Relaxed structures from a DFT study of a free-standing (111) film of 4 cation layers cut from polar orthorhombic (Pca21) ZrO2; polar axis c, 1×2 cell, with 1 × (O²⁻ added on the positive face and O²⁻ taken off on the negative face) per 92 Å² cell

They can include metastable forms, forms that only their symmetry keeps from distorting, and reference structures, such as a clean host or a free molecule. Many lattices were held, and may come from another functional. Learned potentials proposed many of the starting structures, and made any amorphous part.

A film (64 O and 32 Zr atoms), relaxed in r2SCAN+rVV10:
96
Lattice="7.1749 0 0 7.1432 12.7555 0 0 0 25.1" pbc="T T F"
O 8.827 5.352 7.03
O 12.469 11.525 6.991
O 0.989 0.12 7.135
O 4.884 6.104 7.164
O 7.068 8.713 7.198
O 3.539 2.669 7.287
O 7.07 2.61 7.721
O 10.869 8.755 7.735
O 9.008 10.273 7.777
Zr 3.418 4.898 7.86
Zr 1.841 1.612 8.04
Zr 5.473 7.822 8.023
Zr 7.15 11.327 7.956
Zr 8.825 8.215 8.107
Zr 11.05 10.906 8.163
Zr 5.165 1.891 8.343
Zr 7.386 4.604 8.296
O 3.502 0.3 8.62
O 7.185 6.647 8.802
O 5.274 4.063 8.89
O 9.115 3.716 9.011
O 12.806 10.111 9.108
O 6.169 0.31 9.246
O 10.097 6.473 9.197
O 8.138 11.594 9.751
O 8.27 8.611 10.01
O 1.589 1.408 10.091
O 5.207 7.743 10.112
O 4.408 2.149 10.214
O 10.723 10.957 10.339
O 7.269 4.644 10.446
Zr 3.425 0.37 10.833
Zr 7.075 6.826 10.895
Zr 7.117 0.143 11.088
Zr 8.896 3.308 11.101
Zr 5.391 3.764 11.065
Zr 10.76 6.644 11.139
Zr 12.405 9.726 11.12
Zr 8.863 10.222 11.124
O 3.375 4.544 11.204
O 6.924 2.291 11.637
O 10.57 8.671 11.732
O 6.803 10.892 11.652
O 5.473 5.787 11.816
O 8.768 6.583 11.947
O 5.072 0.134 11.97
O 9.099 12.205 12.013
O 6.475 8.38 12.233
O 2.784 1.989 12.305
O 8.243 4.032 13.018
O 5.137 3.466 13.125
O 11.721 10.438 13.091
O 8.77 9.834 13.176
O 7.178 0.286 13.432
O 10.838 6.637 13.443
Zr 7.008 2.439 13.793
Zr 8.957 5.714 13.935
Zr 10.62 8.829 13.872
Zr 12.504 12.095 13.982
Zr 5.235 5.377 14.111
O 6.946 6.49 14.099
Zr 7.176 8.625 14.143
Zr 8.808 11.803 14.093
Zr 3.487 2.283 14.177
O 3.393 0.144 14.278
O 3.329 4.338 14.725
O 6.894 10.659 14.693
O 9.019 7.819 14.815
O 5.402 1.525 14.872
O 1.453 2.023 14.943
O 5.17 8.428 14.951
O 6.525 4.009 15.189
O 10.111 10.428 15.257
O 8.691 5.566 15.986
O 8.254 12.35 16.009
O 4.814 5.947 16.127
O 12.431 11.992 16.189
O 3.437 2.35 16.386
O 7.238 8.711 16.409
Zr 7.033 10.765 16.819
Zr 5.033 1.152 16.937
Zr 1.617 1.351 16.934
Zr 3.299 4.482 16.933
Zr 5.335 7.861 16.917
Zr 8.841 7.3 17.022
Zr 6.858 4.562 17.09
O 10.529 8.48 17.15
Zr 10.582 10.746 17.151
O 8.529 3.44 17.524
O 3.316 0.146 17.688
O 6.876 1.166 17.668
O 5.156 3.695 17.687
O 6.894 6.557 17.745
O 12.504 9.923 17.726
O 8.719 10.521 17.89
O 9.949 5.998 18.109

A film (64 O and 32 Zr atoms), relaxed in r2SCAN+rVV10:
96
Lattice="7.1749 0 0 7.1432 12.7555 0 0 0 25.3" pbc="T T F"
O 5.504 4.633 7.011
O 0.989 0.021 7.34
O 8.751 5.624 7.324
O 6.973 9.224 7.416
O 12.271 12.121 7.431
O 3.617 2.426 7.487
O 3.968 6.83 7.546
Zr 3.651 4.804 7.954
O 10.432 9.158 8.011
Zr 7.031 11.257 8.102
O 6.932 2.493 8.157
Zr 7.021 4.666 8.223
Zr 9.041 7.499 8.231
Zr 5.38 8.176 8.248
Zr 5.189 1.336 8.31
Zr 1.805 1.651 8.277
Zr 10.814 11.06 8.591
O 6.932 6.762 8.755
O 3.358 0.317 9.04
O 9.181 3.671 9.058
O 12.599 10.12 9.202
O 8.701 10.961 9.261
O 4.96 4.785 9.462
O 6.371 0.014 9.551
O 9.761 6.385 9.667
O 8.226 8.459 10.146
O 4.652 2.104 10.228
O 1.532 1.425 10.312
O 5.137 7.794 10.282
O 7.238 4.66 10.508
O 10.799 11.018 10.695
Zr 7.098 6.826 10.964
Zr 3.451 0.499 11.163
Zr 8.834 3.411 11.155
Zr 5.358 3.766 11.211
Zr 8.882 10.076 11.17
Zr 12.428 9.726 11.325
Zr 7.145 0.257 11.392
Zr 10.777 6.592 11.404
O 6.928 10.88 11.445
O 3.324 4.52 11.561
O 6.947 2.337 11.864
O 10.549 8.672 11.916
O 5.519 5.818 12.071
O 8.995 12.203 12.058
O 5.139 0.188 12.218
O 8.704 6.594 12.187
O 2.816 2.048 12.431
O 6.5 8.395 12.388
O 8.205 4.066 13.186
O 5.134 3.481 13.31
O 8.771 9.863 13.32
O 11.852 10.429 13.256
O 7.181 0.276 13.65
O 10.824 6.666 13.634
Zr 7.008 2.497 13.985
Zr 10.613 8.854 14.041
Zr 8.925 5.722 14.104
Zr 8.804 11.797 14.231
Zr 12.488 12.122 14.236
O 3.374 0.165 14.343
Zr 3.493 2.336 14.341
Zr 5.239 5.402 14.263
Zr 7.177 8.633 14.308
O 6.936 6.531 14.366
O 3.329 4.369 14.896
O 6.908 10.675 14.876
O 9.027 7.862 15.005
O 5.386 1.553 15.068
O 1.461 2.045 15.101
O 5.165 8.447 15.126
O 6.534 4.044 15.363
O 10.178 10.479 15.393
O 8.705 5.589 16.176
O 8.306 12.353 16.161
O 4.813 5.956 16.327
O 12.437 12.043 16.382
O 3.424 2.385 16.541
O 7.239 8.742 16.598
Zr 7.046 10.796 16.998
Zr 5.042 1.241 17.149
Zr 1.626 1.366 17.095
Zr 3.297 4.517 17.098
Zr 5.336 7.883 17.084
Zr 8.845 7.331 17.199
Zr 6.864 4.59 17.264
O 10.532 8.518 17.323
Zr 10.6 10.784 17.314
O 8.521 3.459 17.692
O 6.905 1.149 17.841
O 5.185 3.631 17.834
O 3.335 0.197 17.865
O 6.899 6.578 17.925
O 12.506 9.962 17.896
O 8.739 10.554 18.055
O 9.96 6.021 18.289

A film (64 O and 32 Zr atoms), relaxed in r2SCAN+rVV10:
96
Lattice="7.1749 0 0 7.1432 12.7555 0 0 0 25.3" pbc="T T F"
O 11.835 9.789 6.983
O 1.099 0.002 7.302
O 8.715 5.697 7.421
O 4.426 6.538 7.407
O 12.443 12.347 7.418
O 3.565 2.521 7.547
O 7.291 9.028 7.634
O 6.983 2.579 7.971
Zr 5.249 8.271 8.125
Zr 7.034 11.306 8.081
Zr 3.445 4.988 8.195
Zr 5.207 1.411 8.319
Zr 1.836 1.588 8.264
Zr 8.683 7.745 8.404
Zr 10.922 10.941 8.412
Zr 7.304 4.613 8.553
O 10.319 8.913 8.697
O 3.424 0.255 8.969
O 6.943 6.64 9.004
O 5.196 4.427 9.137
O 9.069 3.702 9.153
O 12.723 10.238 9.281
O 8.683 10.973 9.257
O 6.511 0.125 9.527
O 9.938 6.332 9.598
O 1.612 1.417 10.328
O 4.656 2.044 10.281
O 5.132 7.839 10.316
O 8.14 8.435 10.326
O 7.252 4.618 10.665
O 10.83 11.029 10.674
Zr 3.489 0.414 11.106
Zr 7.001 6.846 11.117
Zr 8.95 10.124 11.147
Zr 5.349 3.719 11.208
Zr 8.883 3.333 11.299
Zr 12.433 9.748 11.316
Zr 7.17 0.223 11.416
O 3.383 4.487 11.413
Zr 10.759 6.669 11.414
O 6.961 10.882 11.502
O 6.959 2.302 11.908
O 5.434 5.791 12.049
O 10.537 8.698 11.952
O 9.035 12.191 12.086
O 5.162 0.15 12.226
O 8.731 6.542 12.195
O 2.865 2.005 12.468
O 6.41 8.391 12.491
O 8.289 4.011 13.247
O 5.145 3.477 13.319
O 8.767 9.849 13.344
O 11.83 10.44 13.296
O 7.199 0.265 13.69
O 10.828 6.66 13.665
Zr 7.006 2.469 14.03
Zr 8.944 5.728 14.144
Zr 10.622 8.861 14.07
Zr 5.235 5.386 14.301
O 6.945 6.501 14.335
Zr 8.813 11.777 14.258
Zr 12.493 12.11 14.251
O 3.382 0.151 14.401
Zr 3.493 2.311 14.38
Zr 7.184 8.64 14.352
O 3.346 4.356 14.935
O 6.911 10.668 14.913
O 9.03 7.844 15.038
O 5.39 1.546 15.1
O 1.466 2.029 15.144
O 5.167 8.437 15.174
O 6.54 4.032 15.387
O 10.162 10.455 15.436
O 8.702 5.576 16.208
O 8.315 12.337 16.199
O 4.83 5.942 16.354
O 12.438 12.029 16.412
O 3.43 2.366 16.585
O 7.244 8.731 16.633
Zr 7.049 10.79 17.035
Zr 1.63 1.346 17.135
Zr 3.305 4.499 17.133
Zr 5.336 7.877 17.125
Zr 5.044 1.214 17.183
Zr 8.849 7.319 17.234
Zr 6.869 4.58 17.294
O 10.533 8.506 17.368
Zr 10.598 10.772 17.352
O 8.523 3.447 17.725
O 3.34 0.178 17.909
O 6.906 1.129 17.879
O 5.189 3.628 17.866
O 12.509 9.952 17.933
O 6.906 6.566 17.961
O 8.738 10.543 18.098
O 9.971 6.008 18.317

A film (64 O and 32 Zr atoms), relaxed in r2SCAN+rVV10:
96
Lattice="7.1749 0 0 7.1432 12.7555 0 0 0 25" pbc="T T F"
O 8.801 5.668 7.012
O 8.28 12.693 7.012
O 5.518 4.529 7.098
O 12.348 12.144 7.116
O 3.608 2.383 7.173
O 7.218 9.087 7.221
O 3.971 6.87 7.329
O 7.079 2.445 7.742
O 10.373 9.208 7.734
Zr 3.658 4.882 7.808
Zr 7.117 11.26 7.822
Zr 8.914 7.648 7.917
Zr 5.252 1.385 7.968
Zr 1.86 1.607 7.958
Zr 7.294 4.639 7.978
Zr 5.426 8.127 8.001
Zr 10.868 11.084 8.272
O 6.915 6.709 8.46
O 3.448 0.333 8.759
O 9.2 3.704 8.804
O 12.646 10.105 8.83
O 8.734 11.029 9.016
O 6.46 0.051 9.207
O 4.581 5.143 9.535
O 9.47 6.525 9.46
O 4.746 2.209 9.845
O 8.034 8.572 9.894
O 1.585 1.437 10.02
O 5.141 7.8 9.986
O 7.153 4.6 10.145
O 10.869 11.026 10.369
Zr 7.131 6.831 10.694
Zr 3.468 0.487 10.854
Zr 8.81 3.4 10.939
Zr 8.913 10.093 10.889
Zr 5.307 3.799 10.976
Zr 12.46 9.707 11.001
Zr 7.203 0.269 11.076
Zr 10.743 6.526 11.057
O 6.912 10.917 11.171
O 3.248 4.502 11.469
O 10.51 8.659 11.544
O 6.996 2.328 11.616
O 9.043 12.179 11.744
O 5.57 5.824 11.841
O 5.185 0.242 11.87
O 8.657 6.575 11.966
O 2.875 2.044 12.119
O 6.433 8.372 12.138
O 8.162 4.091 12.936
O 11.837 10.402 12.914
O 5.199 3.464 13.047
O 8.717 9.851 13
O 7.269 0.285 13.346
O 10.779 6.648 13.313
Zr 7.063 2.475 13.748
Zr 10.575 8.831 13.677
Zr 12.534 12.105 13.826
Zr 5.265 5.433 13.949
Zr 8.929 5.719 13.901
O 3.382 0.132 13.984
Zr 3.615 2.261 14.03
Zr 7.077 8.673 14.047
Zr 8.815 11.756 13.976
O 6.965 6.542 14.177
O 3.329 4.291 14.574
O 6.916 10.73 14.605
O 5.461 1.464 14.708
O 1.606 2.073 14.835
O 8.988 7.915 14.768
O 5.038 8.409 14.803
O 6.581 4.071 15.123
O 10.113 10.408 15.061
O 4.705 5.977 15.874
O 12.275 11.961 15.872
O 8.403 12.333 16.016
O 8.874 5.638 16.09
O 3.676 2.349 16.292
O 7.014 8.745 16.256
Zr 3.477 4.407 16.698
Zr 1.772 1.496 16.798
Zr 8.618 7.571 16.838
Zr 5.202 7.736 16.799
Zr 6.885 10.875 16.807
Zr 5.284 0.943 16.909
O 6.97 2.123 17.035
Zr 7.031 4.39 17.028
Zr 10.443 10.956 16.966
O 12.108 9.832 17.392
O 10.472 7.545 17.547
O 3.337 0.192 17.63
O 8.946 3.563 17.608
O 6.902 6.548 17.572
O 8.751 10.047 17.55
O 5.167 4.159 17.762
O 13.54 12.388 17.988

A film (64 O and 32 Zr atoms), relaxed in r2SCAN+rVV10:
96
Lattice="7.1749 0 0 7.1432 12.7555 0 0 0 25.3" pbc="T T F"
O 5.521 4.626 7.017
O 8.747 5.639 7.329
O 8.179 12.752 7.328
O 12.305 12.106 7.419
O 3.636 2.418 7.481
O 7.091 9.141 7.471
O 3.976 6.822 7.568
Zr 3.67 4.805 7.955
O 10.424 9.153 8.018
O 6.965 2.479 8.131
Zr 7.075 11.238 8.096
Zr 7.043 4.656 8.229
Zr 8.99 7.526 8.226
Zr 5.221 1.323 8.294
Zr 1.833 1.646 8.265
Zr 5.4 8.142 8.265
Zr 10.84 11.048 8.576
O 6.927 6.733 8.78
O 3.387 0.311 9.028
O 9.195 3.673 9.057
O 12.625 10.099 9.166
O 8.723 10.967 9.267
O 6.427 0.006 9.522
O 4.961 4.776 9.47
O 9.702 6.428 9.7
O 4.711 2.09 10.209
O 8.154 8.481 10.182
O 1.569 1.429 10.309
O 5.127 7.777 10.28
O 7.242 4.638 10.519
O 10.837 11.015 10.675
Zr 7.111 6.816 10.994
Zr 3.47 0.488 11.145
Zr 8.853 3.413 11.167
Zr 5.375 3.751 11.216
Zr 8.895 10.082 11.17
Zr 12.443 9.702 11.302
Zr 7.191 0.259 11.37
Zr 10.747 6.577 11.414
O 6.919 10.887 11.45
O 3.35 4.502 11.553
O 6.998 2.33 11.894
O 10.519 8.671 11.879
O 9.023 12.182 12.037
O 5.518 5.819 12.079
O 5.183 0.203 12.176
O 8.688 6.566 12.238
O 2.883 2.053 12.412
O 6.446 8.367 12.419
O 8.235 4.081 13.216
O 11.855 10.396 13.227
O 5.212 3.476 13.332
O 8.712 9.857 13.298
O 7.267 0.293 13.64
O 10.769 6.638 13.634
Zr 7.079 2.488 14.02
Zr 10.568 8.85 14
Zr 12.535 12.112 14.127
Zr 5.257 5.422 14.236
Zr 8.907 5.718 14.207
O 3.384 0.136 14.28
Zr 3.62 2.267 14.313
Zr 7.071 8.689 14.34
Zr 8.813 11.768 14.26
O 6.955 6.546 14.424
O 3.339 4.294 14.87
O 6.92 10.74 14.906
O 5.47 1.477 14.999
O 1.611 2.073 15.126
O 8.971 7.927 15.069
O 5.037 8.407 15.103
O 6.62 4.088 15.397
O 10.114 10.42 15.358
O 4.732 5.969 16.167
O 12.274 11.969 16.175
O 8.408 12.336 16.315
O 8.876 5.652 16.385
O 3.679 2.354 16.588
O 7.009 8.752 16.55
Zr 3.483 4.411 16.993
Zr 1.776 1.5 17.087
Zr 8.618 7.588 17.142
Zr 5.206 7.737 17.096
Zr 6.888 10.884 17.105
Zr 5.288 0.956 17.2
O 6.975 2.134 17.328
Zr 7.041 4.396 17.316
Zr 10.446 10.968 17.265
O 12.106 9.837 17.689
O 10.479 7.536 17.84
O 8.758 10.038 17.842
O 3.34 0.2 17.929
O 8.95 3.573 17.899
O 6.909 6.558 17.87
O 5.176 4.159 18.05
O 13.547 12.398 18.283
